Relaxed structures: I41/a NbO2(100) on P42/mnm SnO2(101)

1 cell of NbO2(100) on 3 of SnO2(101), with [001] along [10-1]; the film is strained by +4.2% and −4.2% in the plane and +0.6% along its normal. The learned potential PET-MAD placed the film on the substrate, for up to three pairs of terminations. DFT then relaxed up to 6 Å on each side of the interface, with the rest of the substrate held and the rest of the film rigid, and the same atoms of each slab alone.

The interface (64 Nb, 212 O and 42 Sn atoms), relaxed in r2SCAN+rVV10:
318
Lattice="0 5.7317 0 -14.2559 0 0 0 0 60.48" pbc="T T F"
O -13.379 0.989 7.591
O -8.627 0.989 7.591
O -3.876 0.989 7.591
O -12.761 3.851 7.59
O -8.009 3.851 7.59
O -3.257 3.851 7.59
Sn -12.061 2.227 8.463
Sn -7.309 2.227 8.463
Sn -2.557 2.227 8.463
Sn -14.074 5.092 8.464
Sn -9.322 5.092 8.464
Sn -4.57 5.092 8.464
O -10.97 0.513 9.162
O -6.218 0.513 9.162
O -1.466 0.513 9.162
O -10.415 3.379 9.164
O -5.663 3.379 9.164
O -0.911 3.379 9.164
O -12.801 2.027 10.345
O -8.049 2.027 10.345
O -3.297 2.027 10.345
O -13.335 4.892 10.346
O -8.584 4.892 10.346
O -3.832 4.892 10.346
Sn -11.848 0.357 11.07
Sn -7.097 0.357 11.07
Sn -2.345 0.357 11.07
Sn -9.536 3.222 11.071
Sn -4.784 3.222 11.071
Sn -0.032 3.222 11.071
O -10.431 1.568 11.891
O -5.679 1.568 11.891
O -0.927 1.568 11.891
O -10.956 4.433 11.89
O -6.204 4.433 11.89
O -1.452 4.433 11.89
O -12.803 0.232 12.919
O -8.052 0.232 12.919
O -3.299 0.232 12.919
O -13.332 3.098 12.919
O -8.58 3.098 12.919
O -3.828 3.098 12.919
Sn -9.504 1.436 13.731
Sn -4.752 1.436 13.731
Sn 0 1.436 13.731
Sn -11.88 4.302 13.731
Sn -7.128 4.302 13.731
Sn -2.376 4.302 13.731
O -10.956 2.64 14.543
O -6.204 2.64 14.543
O -1.452 2.64 14.543
O -10.427 5.506 14.543
O -5.676 5.506 14.543
O -0.923 5.506 14.543
O -13.332 1.306 15.576
O -8.58 1.306 15.576
O -3.828 1.306 15.576
O -12.803 4.172 15.576
O -8.052 4.172 15.576
O -3.299 4.172 15.576
Sn -11.88 2.51 16.388
Sn -7.128 2.51 16.388
Sn -2.376 2.51 16.388
Sn -9.504 5.376 16.388
Sn -4.752 5.376 16.388
Sn 0 5.376 16.388
O -10.956 0.848 17.2
O -6.204 0.848 17.2
O -1.452 0.848 17.2
O -10.427 3.714 17.2
O -5.676 3.714 17.2
O -0.923 3.714 17.2
O -12.803 2.38 18.233
O -8.052 2.38 18.233
O -3.299 2.38 18.233
O -13.332 5.246 18.233
O -8.58 5.246 18.233
O -3.828 5.246 18.233
Sn -11.88 0.718 19.045
Sn -7.128 0.718 19.045
Sn -2.376 0.718 19.045
Sn -9.504 3.584 19.045
Sn -4.752 3.584 19.045
Sn 0 3.584 19.045
O -10.427 1.922 19.857
O -5.676 1.922 19.857
O -0.923 1.922 19.857
O -10.956 4.788 19.857
O -6.204 4.788 19.857
O -1.452 4.788 19.857
O -8.527 3.417 20.819
O -8.06 0.547 20.856
O -12.866 0.557 20.852
O -3.278 0.592 20.938
O -13.363 3.427 20.894
O -3.799 3.464 20.903
Sn -9.484 1.797 21.641
Sn -4.76 1.845 21.724
Sn -0.007 1.756 21.731
Sn -7.132 4.636 21.686
Sn -2.306 4.64 21.719
Sn -11.921 4.656 21.656
O -10.918 3.058 22.443
O -10.587 0.227 22.47
O -5.723 0.207 22.536
O -0.916 0.121 22.645
O -1.384 2.977 22.629
O -6.144 3.084 22.648
O -8.599 1.663 23.405
O -8.232 4.496 23.378
O -12.883 4.407 23.475
O -13.258 1.607 23.561
O -3.782 1.628 23.587
O -3.208 4.443 23.562
Sn -9.59 0.051 24.233
Sn -4.638 5.624 24.215
Sn -11.789 2.852 24.255
Sn -2.322 2.801 24.482
Sn -7.329 3.012 24.483
Sn -14.081 5.667 24.457
O -10.744 1.442 25.244
O -10.581 4.276 25.174
O -5.757 4.458 25.29
O -1.181 1.222 25.463
O -1.015 4.155 25.505
O -8.134 0.203 25.579
O -3.779 2.958 26.03
O -3.915 0.236 26.128
O -12.684 5.715 26.078
O -12.599 2.983 26.175
Nb -11.431 4.41 27.128
Nb -11.687 1.405 27.171
Nb -4.729 4.364 27.222
Nb -1.351 0.056 27.273
Nb -8.015 0.196 27.376
O -6.401 1.543 27.355
Nb -4.415 1.721 27.434
O -9.456 4.301 27.405
O -9.623 1.544 27.508
Nb -8.084 2.827 27.636
Nb -0.655 2.956 27.552
O -6.663 4.352 27.606
O -13.897 1.447 27.733
O -2.305 1.68 27.736
O -2.453 4.394 27.657
O -14.073 4.575 27.766
O -11.642 0.052 28.677
O -4.521 0.077 28.737
O -11.682 2.955 28.683
O -4.504 3.142 28.855
O -8.229 0.064 29.386
O -1.15 0.118 29.364
O -8.051 2.915 29.508
O -0.931 2.995 29.496
Nb -4.534 0.272 30.696
O -13.128 1.492 30.732
Nb -11.665 5.633 30.687
Nb -0.801 1.409 30.838
O -10.206 1.51 30.802
O -6.131 1.541 30.809
O -2.978 1.571 30.83
Nb -11.676 3.056 30.793
O -10.106 4.34 30.808
O -13.237 4.376 30.818
O -6.018 4.41 30.797
Nb -1.159 4.521 30.847
Nb -8.278 1.376 30.894
Nb -4.545 2.847 30.9
O -3.083 4.417 30.884
Nb -7.917 4.504 30.875
O -0.994 2.939 32.223
O -8.124 2.961 32.222
O -8.13 0.032 32.397
O -0.98 0.131 32.388
O -4.597 0.053 32.705
O -11.695 0.154 32.699
O -11.703 2.962 32.873
O -4.586 2.984 32.868
Nb -8.171 2.851 34.172
Nb -1.052 3.124 34.173
Nb -11.893 1.417 34.253
Nb -4.468 1.393 34.257
O -13.816 1.528 34.267
O -2.52 1.526 34.273
O -9.744 1.559 34.273
O -6.566 1.551 34.273
O -13.697 4.385 34.269
O -9.659 4.42 34.284
O -6.695 4.413 34.28
O -2.614 4.391 34.268
Nb -11.616 4.543 34.258
Nb -4.777 4.519 34.255
Nb -8.185 0.28 34.386
Nb -1.039 5.692 34.391
O -11.72 2.962 35.646
O -4.582 2.982 35.652
O -4.58 0.045 35.81
O -11.716 0.161 35.816
O -0.988 2.895 36.158
O -8.113 3.005 36.165
O -8.131 0.074 36.325
O -0.98 0.093 36.329
Nb -4.524 2.781 37.591
Nb -11.673 3.11 37.584
O -13.149 1.529 37.706
O -10.19 1.531 37.701
O -6.138 1.498 37.705
O -2.959 1.491 37.702
Nb -0.824 1.644 37.72
Nb -8.248 1.657 37.716
Nb -1.101 4.246 37.719
Nb -7.937 4.266 37.721
O -13.262 4.399 37.706
O -10.091 4.394 37.707
O -6.013 4.372 37.7
O -3.049 4.36 37.692
Nb -4.54 0.212 37.805
Nb -11.66 5.677 37.804
O -8.121 0.073 39.105
O -0.996 0.096 39.104
O -1.002 2.898 39.279
O -8.108 2.997 39.27
O -11.725 2.919 39.587
O -4.567 3.02 39.581
O -11.714 0.118 39.75
O -4.575 0.096 39.755
Nb -8.18 0.258 41.055
O -9.742 1.525 41.15
Nb -11.905 1.653 41.137
Nb -4.488 1.677 41.14
Nb -11.596 4.258 41.14
Nb -4.765 4.283 41.136
O -6.688 4.394 41.149
Nb -1.043 5.716 41.054
O -13.823 1.547 41.162
O -6.568 1.519 41.151
O -2.531 1.554 41.166
O -13.694 4.417 41.156
O -9.648 4.392 41.155
O -2.616 4.425 41.155
Nb -8.167 2.826 41.273
Nb -1.058 3.146 41.269
O -11.71 0.116 42.534
O -4.592 0.096 42.528
O -11.708 2.911 42.692
O -4.588 3.027 42.698
O -8.116 0.029 43.04
O -0.985 0.139 43.047
O -1.003 2.94 43.207
O -8.108 2.959 43.211
Nb -4.545 0.244 44.466
Nb -11.652 5.647 44.473
Nb -8.229 1.38 44.601
Nb -0.81 1.4 44.603
O -13.141 1.506 44.582
O -10.177 1.494 44.574
O -6.135 1.533 44.588
O -2.963 1.528 44.589
O -13.266 4.363 44.587
O -10.087 4.357 44.584
O -6.022 4.394 44.588
O -3.062 4.397 44.583
Nb -7.952 4.51 44.602
Nb -1.121 4.523 44.598
Nb -4.532 2.812 44.686
Nb -11.668 3.078 44.687
O -0.994 2.939 45.987
O -8.124 2.961 45.986
O -8.13 0.032 46.161
O -0.98 0.131 46.152
O -4.597 0.053 46.469
O -11.695 0.154 46.463
O -11.703 2.962 46.637
O -4.586 2.984 46.632
Nb -11.849 1.413 47.979
Nb -4.498 1.378 47.993
Nb -8.164 2.864 47.971
Nb -1.034 3.063 47.97
Nb -4.723 4.523 47.981
Nb -11.627 4.557 47.992
Nb -8.169 0.266 48.13
O -13.845 1.522 48.136
O -2.488 1.513 48.13
O -9.752 1.566 48.113
O -6.56 1.562 48.108
O -13.685 4.355 48.103
O -9.617 4.408 48.138
O -6.717 4.399 48.143
O -2.625 4.352 48.104
Nb -1.039 5.657 48.129
O -11.714 2.967 49.431
O -4.589 2.969 49.44
O -4.592 0.019 49.588
O -11.734 0.183 49.588
O -8.132 0.109 50.259
O -0.99 0.076 50.258
O -8.134 2.952 50.256
O -1.015 2.965 50.254
Nb -4.565 2.827 51.265
Nb -11.692 3.091 51.259
Nb -4.564 0.287 51.43
Nb -11.694 5.633 51.425
Nb -8.406 1.543 51.711
Nb -0.736 1.531 51.669
Nb -7.863 4.39 51.667
Nb -1.278 4.38 51.708
O -13.055 1.528 51.76
O -10.341 1.528 51.789
O -6.044 1.572 51.837
O -3.067 1.568 51.801
O -13.168 4.344 51.838
O -10.197 4.348 51.799
O -5.926 4.388 51.761
O -3.212 4.386 51.79
O -8.128 0.091 52.897
O -1.005 0.1 52.9
O -8.127 2.974 52.916
O -0.993 2.951 52.913

The strained slab of I41/a NbO2(100) alone (64 Nb and 128 O atoms), relaxed in r2SCAN+rVV10:
192
Lattice="0 5.7317 0 -14.2559 0 0 0 0 40.32" pbc="T T F"
O -4.53 0.044 6.715
O -11.657 0.059 6.714
O -11.662 2.902 6.699
O -4.536 2.935 6.701
O -13.865 1.484 7.847
O -6.593 1.508 7.848
O -2.335 1.486 7.848
O -13.724 4.326 7.842
Nb -11.913 1.49 7.944
O -9.601 1.504 7.864
Nb -4.295 1.5 7.882
Nb -11.419 4.336 7.884
O -9.462 4.348 7.851
Nb -4.783 4.348 7.949
O -2.476 4.331 7.866
O -6.736 4.35 7.852
Nb -0.973 5.624 8.149
Nb -8.099 0.211 8.152
Nb -8.097 2.789 8.296
Nb -0.971 3.044 8.292
O -11.67 0.04 9.357
O -4.544 0.067 9.359
O -11.663 2.914 9.357
O -4.532 2.923 9.361
O -8.083 0.049 10.011
O -0.952 0.051 10.007
O -8.086 2.9 10.132
O -0.955 2.928 10.129
Nb -4.513 0.217 11.449
O -13.118 1.478 11.45
O -5.994 4.362 11.45
Nb -11.638 5.625 11.446
O -10.167 1.472 11.478
O -6.126 1.514 11.499
O -2.924 1.512 11.473
O -13.249 4.328 11.497
O -10.053 4.324 11.466
O -3.039 4.372 11.483
Nb -8.187 1.353 11.61
Nb -0.831 1.373 11.588
Nb -4.52 2.82 11.613
Nb -11.645 3.021 11.617
Nb -7.96 4.456 11.589
Nb -1.059 4.473 11.605
O -8.085 2.923 12.952
O -0.955 2.901 12.953
O -0.941 0.092 13.118
O -8.091 5.725 13.127
O -4.558 0.015 13.435
O -11.656 0.116 13.429
O -11.664 2.924 13.603
O -4.547 2.946 13.598
Nb -8.132 2.812 14.902
Nb -1.013 3.086 14.903
Nb -11.854 1.379 14.983
Nb -4.429 1.354 14.987
O -13.777 1.49 14.997
O -9.705 1.521 15.003
O -6.527 1.513 15.004
O -2.481 1.488 15.003
O -13.657 4.346 14.999
O -9.62 4.382 15.014
O -6.656 4.375 15.01
O -2.575 4.352 14.998
Nb -11.577 4.505 14.988
Nb -4.738 4.481 14.985
Nb -8.146 0.241 15.117
Nb -1 5.653 15.121
O -11.681 2.923 16.377
O -4.543 2.944 16.382
O -4.541 0.007 16.54
O -11.677 0.123 16.546
O -0.949 2.857 16.888
O -8.074 2.966 16.895
O -8.092 0.035 17.055
O -0.941 0.054 17.059
Nb -4.486 2.743 18.321
Nb -11.634 3.071 18.314
O -13.111 1.49 18.436
O -10.151 1.492 18.431
O -6.099 1.459 18.435
O -2.92 1.452 18.432
Nb -8.209 1.619 18.446
Nb -1.062 4.207 18.449
O -5.974 4.333 18.43
O -3.01 4.321 18.422
O -13.223 4.36 18.436
O -10.052 4.355 18.437
Nb -4.501 0.174 18.535
Nb -0.785 1.605 18.45
Nb -7.899 4.228 18.451
Nb -11.621 5.639 18.534
O -8.082 0.035 19.835
O -0.957 0.057 19.834
O -0.963 2.859 20.009
O -8.069 2.958 20
O -11.686 2.881 20.317
O -4.528 2.981 20.311
O -11.675 0.08 20.48
O -4.536 0.058 20.485
Nb -8.141 0.22 21.785
Nb -1.004 5.678 21.784
O -13.784 1.509 21.892
O -9.703 1.486 21.88
O -6.529 1.481 21.881
O -2.492 1.516 21.896
Nb -11.866 1.615 21.867
Nb -4.449 1.639 21.87
Nb -11.557 4.22 21.87
Nb -4.726 4.245 21.866
O -13.654 4.379 21.886
O -9.609 4.354 21.885
O -6.649 4.356 21.879
O -2.577 4.386 21.885
Nb -8.128 2.788 22.003
Nb -1.018 3.107 21.999
O -11.671 0.078 23.264
O -4.553 0.057 23.259
O -11.669 2.873 23.422
O -4.549 2.989 23.428
O -0.947 0.1 23.777
O -8.077 5.723 23.77
O -8.069 2.92 23.941
O -0.964 2.901 23.937
Nb -4.506 0.206 25.196
Nb -11.613 5.609 25.203
Nb -8.19 1.341 25.331
Nb -0.771 1.362 25.333
O -13.102 1.468 25.312
O -10.138 1.456 25.304
O -6.096 1.494 25.318
O -2.924 1.49 25.319
O -13.227 4.325 25.317
O -10.048 4.318 25.314
O -5.983 4.356 25.318
O -3.023 4.358 25.313
Nb -7.913 4.471 25.332
Nb -1.081 4.484 25.328
Nb -4.493 2.773 25.416
Nb -11.629 3.04 25.417
O -8.085 2.923 26.716
O -0.955 2.901 26.717
O -0.941 0.092 26.882
O -8.091 5.725 26.892
O -4.558 0.015 27.199
O -11.656 0.116 27.193
O -11.664 2.924 27.367
O -4.547 2.946 27.362
Nb -4.459 1.34 28.723
Nb -11.81 1.374 28.709
Nb -8.125 2.826 28.701
Nb -0.995 3.025 28.7
Nb -11.588 4.519 28.722
Nb -4.684 4.484 28.711
O -9.713 1.528 28.843
O -6.521 1.524 28.838
O -13.646 4.316 28.833
O -2.586 4.314 28.834
Nb -8.13 0.227 28.86
O -13.806 1.484 28.866
O -2.449 1.474 28.86
O -9.578 4.37 28.868
O -6.678 4.361 28.873
Nb -1 5.619 28.859
O -11.675 2.929 30.161
O -4.55 2.931 30.17
O -11.695 0.144 30.318
O -4.553 5.712 30.318
O -0.951 0.038 30.988
O -8.093 0.071 30.989
O -8.095 2.913 30.986
O -0.976 2.927 30.984
Nb -4.526 2.788 31.995
Nb -11.653 3.053 31.989
Nb -4.525 0.249 32.16
Nb -11.655 5.594 32.155
Nb -8.367 1.504 32.441
Nb -0.697 1.493 32.399
Nb -1.239 4.342 32.438
Nb -7.824 4.352 32.398
O -13.016 1.489 32.49
O -10.301 1.49 32.519
O -3.028 1.53 32.531
O -10.158 4.31 32.529
O -5.887 4.349 32.491
O -3.173 4.348 32.52
O -6.005 1.533 32.567
O -13.129 4.306 32.568
O -8.089 0.053 33.627
O -0.966 0.062 33.63
O -8.088 2.935 33.646
O -0.954 2.912 33.643

The interface (64 Nb, 212 O and 42 Sn atoms), relaxed in r2SCAN+rVV10:
318
Lattice="0 5.7317 0 -14.2559 0 0 0 0 60.48" pbc="T T F"
O -13.379 0.989 7.448
O -8.627 0.989 7.448
O -3.876 0.989 7.448
O -12.761 3.851 7.447
O -8.009 3.851 7.447
O -3.257 3.851 7.447
Sn -12.061 2.227 8.321
Sn -7.309 2.227 8.321
Sn -2.557 2.227 8.321
Sn -14.074 5.092 8.321
Sn -9.322 5.092 8.321
Sn -4.57 5.092 8.321
O -10.97 0.513 9.019
O -6.218 0.513 9.019
O -1.466 0.513 9.019
O -10.415 3.379 9.021
O -5.663 3.379 9.021
O -0.911 3.379 9.021
O -12.801 2.027 10.202
O -8.049 2.027 10.202
O -3.297 2.027 10.202
O -13.335 4.892 10.203
O -8.584 4.892 10.203
O -3.832 4.892 10.203
Sn -11.848 0.357 10.928
Sn -7.097 0.357 10.928
Sn -2.345 0.357 10.928
Sn -9.536 3.222 10.928
Sn -4.784 3.222 10.928
Sn -0.032 3.222 10.928
O -10.431 1.568 11.749
O -5.679 1.568 11.749
O -0.927 1.568 11.749
O -10.956 4.433 11.747
O -6.204 4.433 11.747
O -1.452 4.433 11.747
O -12.803 0.232 12.776
O -8.052 0.232 12.776
O -3.299 0.232 12.776
O -13.332 3.098 12.776
O -8.58 3.098 12.776
O -3.828 3.098 12.776
Sn -9.504 1.436 13.588
Sn -4.752 1.436 13.588
Sn 0 1.436 13.588
Sn -11.88 4.302 13.588
Sn -7.128 4.302 13.588
Sn -2.376 4.302 13.588
O -10.956 2.64 14.4
O -6.204 2.64 14.4
O -1.452 2.64 14.4
O -10.427 5.506 14.4
O -5.676 5.506 14.4
O -0.923 5.506 14.4
O -13.332 1.306 15.433
O -8.58 1.306 15.433
O -3.828 1.306 15.433
O -12.803 4.172 15.433
O -8.052 4.172 15.433
O -3.299 4.172 15.433
Sn -11.88 2.51 16.245
Sn -7.128 2.51 16.245
Sn -2.376 2.51 16.245
Sn -9.504 5.376 16.245
Sn -4.752 5.376 16.245
Sn 0 5.376 16.245
O -10.956 0.848 17.057
O -6.204 0.848 17.057
O -1.452 0.848 17.057
O -10.427 3.714 17.057
O -5.676 3.714 17.057
O -0.923 3.714 17.057
O -12.803 2.38 18.09
O -8.052 2.38 18.09
O -3.299 2.38 18.09
O -13.332 5.246 18.09
O -8.58 5.246 18.09
O -3.828 5.246 18.09
Sn -11.88 0.718 18.902
Sn -7.128 0.718 18.902
Sn -2.376 0.718 18.902
Sn -9.504 3.584 18.902
Sn -4.752 3.584 18.902
Sn 0 3.584 18.902
O -10.427 1.922 19.714
O -5.676 1.922 19.714
O -0.923 1.922 19.714
O -10.956 4.788 19.714
O -6.204 4.788 19.714
O -1.452 4.788 19.714
O -12.823 0.54 20.707
O -7.996 0.641 20.773
O -3.299 0.571 20.781
O -3.838 3.45 20.761
O -13.342 3.451 20.772
O -8.586 3.486 20.779
Sn -0.035 1.737 21.466
Sn -11.828 4.646 21.526
Sn -9.486 1.821 21.588
Sn -4.718 1.797 21.59
Sn -2.399 4.606 21.581
Sn -7.142 4.7 21.586
O -10.356 0.124 22.238
O -0.93 0.047 22.305
O -1.502 2.905 22.345
O -10.997 2.962 22.429
O -6.083 3.098 22.443
O -5.689 0.192 22.471
O -13.382 1.549 23.209
O -8.497 1.715 23.456
O -3.758 1.655 23.534
O -8.021 4.572 23.494
O -12.589 4.67 23.46
O -3.244 4.474 23.564
Sn -12.183 2.794 24.147
Sn -0.005 5.597 24.097
Sn -7.047 2.924 24.223
Sn -9.663 0.006 24.269
Sn -4.756 0.008 24.273
Sn -2.136 2.787 24.315
O -0.345 3.74 24.794
O -1.391 0.898 25.057
O -5.989 1.532 25.319
O -10.755 3.445 25.322
O -5.807 4.355 25.348
O -12.807 1.423 25.562
O -2.436 4.516 26.249
O -2.784 2.209 26.269
O -9.278 1.573 26.363
O -9.039 4.795 26.388
Nb -2.312 0.463 26.987
Nb -9.849 3.229 27.038
O -4.385 0.293 27.103
O -0.335 0.161 27.411
Nb -13.022 1.469 27.419
Nb -5.782 1.895 27.353
O -7.328 3.165 27.364
Nb -5.809 4.488 27.511
O -11.489 0.14 27.601
O -11.727 3.114 27.628
O -0.262 3.094 27.571
O -7.181 0.366 27.705
O -4.337 3.223 27.835
Nb -13.055 4.632 27.815
Nb -9.05 0.368 27.875
Nb -2.188 3.3 27.856
O -2.319 1.646 28.794
O -2.37 4.906 28.828
O -9.59 1.865 28.926
O -9.577 4.503 28.866
O -5.87 1.726 29.396
O -13.097 1.728 29.464
O -5.938 4.601 29.523
O -13.145 4.645 29.649
O -8.089 0.316 30.785
O -0.953 3.224 30.834
O -11.005 0.296 30.941
Nb -6.102 0.419 30.914
Nb -5.825 3.056 30.933
O -7.958 3.158 30.942
O -3.872 3.212 30.911
Nb -9.547 4.436 30.875
Nb -2.413 4.816 30.892
O -3.994 0.365 30.95
O -0.807 0.35 30.992
Nb -12.956 0.461 31.014
Nb -13.257 3.042 30.974
O -11.135 3.177 30.953
Nb -2.405 1.659 31.051
Nb -9.547 1.859 31.059
O -13.107 4.601 32.346
O -5.99 4.622 32.341
O -5.985 1.69 32.51
O -13.106 1.806 32.504
O -2.383 4.579 32.859
O -9.514 4.688 32.852
O -9.506 1.759 33.023
O -2.401 1.778 33.019
Nb -5.942 4.473 34.278
Nb -13.05 4.802 34.285
Nb -9.349 0.208 34.414
Nb -2.518 0.195 34.41
O -7.419 0.323 34.4
O -4.459 0.321 34.395
O -11.485 0.361 34.396
O -0.408 0.354 34.399
O -11.575 3.224 34.386
O -7.532 3.185 34.4
O -4.361 3.19 34.401
O -0.283 3.211 34.394
Nb -9.627 3.338 34.413
Nb -2.207 3.317 34.415
Nb -13.066 1.639 34.499
Nb -5.929 1.906 34.498
O -9.522 1.756 35.798
O -2.391 1.779 35.799
O -2.378 4.587 35.964
O -9.528 4.686 35.974
O -13.093 4.564 36.275
O -5.994 4.664 36.281
O -5.984 1.733 36.444
O -13.1 1.755 36.449
Nb -2.45 1.593 37.749
Nb -9.568 1.867 37.748
Nb -13.014 0.174 37.834
Nb -6.175 0.199 37.831
O -4.012 0.327 37.844
O -0.838 0.333 37.845
O -11.142 3.158 37.849
O -7.963 3.166 37.85
O -3.918 3.192 37.849
O -0.958 3.189 37.843
Nb -13.291 3.3 37.83
Nb -5.866 3.325 37.834
O -11.057 0.297 37.86
O -8.093 0.304 37.856
Nb -9.583 4.438 37.963
Nb -2.436 4.757 37.967
O -5.979 1.736 39.228
O -13.118 1.756 39.222
O -13.113 4.556 39.392
O -5.978 4.672 39.386
O -9.511 1.713 39.741
O -2.386 1.823 39.734
O -9.529 4.644 39.901
O -2.378 4.625 39.905
Nb -13.07 1.608 41.16
Nb -5.922 1.936 41.167
O -11.489 0.324 41.283
O -7.41 0.346 41.276
O -0.404 0.319 41.282
O -4.447 0.358 41.268
Nb -9.335 0.451 41.297
Nb -2.499 0.472 41.295
Nb -9.646 3.061 41.292
Nb -2.221 3.074 41.296
O -11.587 3.187 41.277
O -7.536 3.22 41.281
O -4.357 3.227 41.278
O -0.291 3.189 41.282
Nb -5.938 4.505 41.381
Nb -13.057 4.772 41.38
O -9.519 4.644 42.681
O -2.394 4.622 42.68
O -9.505 1.721 42.846
O -2.4 1.82 42.855
O -5.965 1.698 43.157
O -13.122 1.798 43.163
O -13.112 4.599 43.326
O -5.972 4.621 43.331
Nb -9.578 4.459 44.631
Nb -2.44 4.733 44.63
O -11.045 0.326 44.731
O -8.086 0.324 44.725
O -4.014 0.293 44.731
O -0.835 0.3 44.732
Nb -6.163 0.435 44.712
Nb -12.994 0.459 44.716
Nb -5.886 3.04 44.716
Nb -13.303 3.064 44.713
O -11.14 3.193 44.726
O -7.966 3.198 44.727
O -3.929 3.163 44.742
O -0.965 3.17 44.738
Nb -2.455 1.572 44.845
Nb -9.564 1.891 44.85
O -13.107 4.601 46.11
O -5.99 4.622 46.105
O -5.985 1.69 46.274
O -13.106 1.806 46.268
O -2.383 4.579 46.623
O -9.514 4.688 46.616
O -9.506 1.759 46.787
O -2.401 1.778 46.783
Nb -9.391 0.206 48.134
Nb -2.473 0.17 48.147
Nb -2.263 3.317 48.135
Nb -9.599 3.359 48.145
Nb -5.942 4.516 48.058
Nb -13.07 4.735 48.069
O -11.483 0.328 48.242
O -0.413 0.329 48.247
O -4.359 3.2 48.244
O -7.381 0.318 48.283
O -4.498 0.31 48.27
Nb -13.065 1.608 48.251
Nb -5.939 1.909 48.255
O -11.622 3.21 48.271
O -7.539 3.2 48.252
O -0.253 3.198 48.281
O -9.515 1.764 49.573
O -2.394 1.761 49.572
O -2.379 4.541 49.745
O -9.502 4.718 49.743
O -13.09 1.752 50.386
O -5.973 1.772 50.388
O -13.091 4.65 50.398
O -5.957 4.612 50.406
Nb -2.404 1.631 51.406
Nb -9.535 1.901 51.405
Nb -9.535 4.435 51.578
Nb -2.405 4.83 51.578
Nb -6.254 0.321 51.786
Nb -13.378 3.204 51.775
Nb -12.828 0.329 51.864
O -10.889 0.34 51.926
O -8.179 0.338 51.909
O -11.025 3.153 51.949
Nb -5.695 3.2 51.859
O -3.76 3.196 51.924
O -1.048 3.198 51.904
O -3.89 0.382 51.961
O -0.918 0.383 51.978
O -8.052 3.149 51.981
O -5.967 1.743 53.032
O -13.096 1.786 53.033
O -13.099 4.612 53.041
O -5.975 4.641 53.046
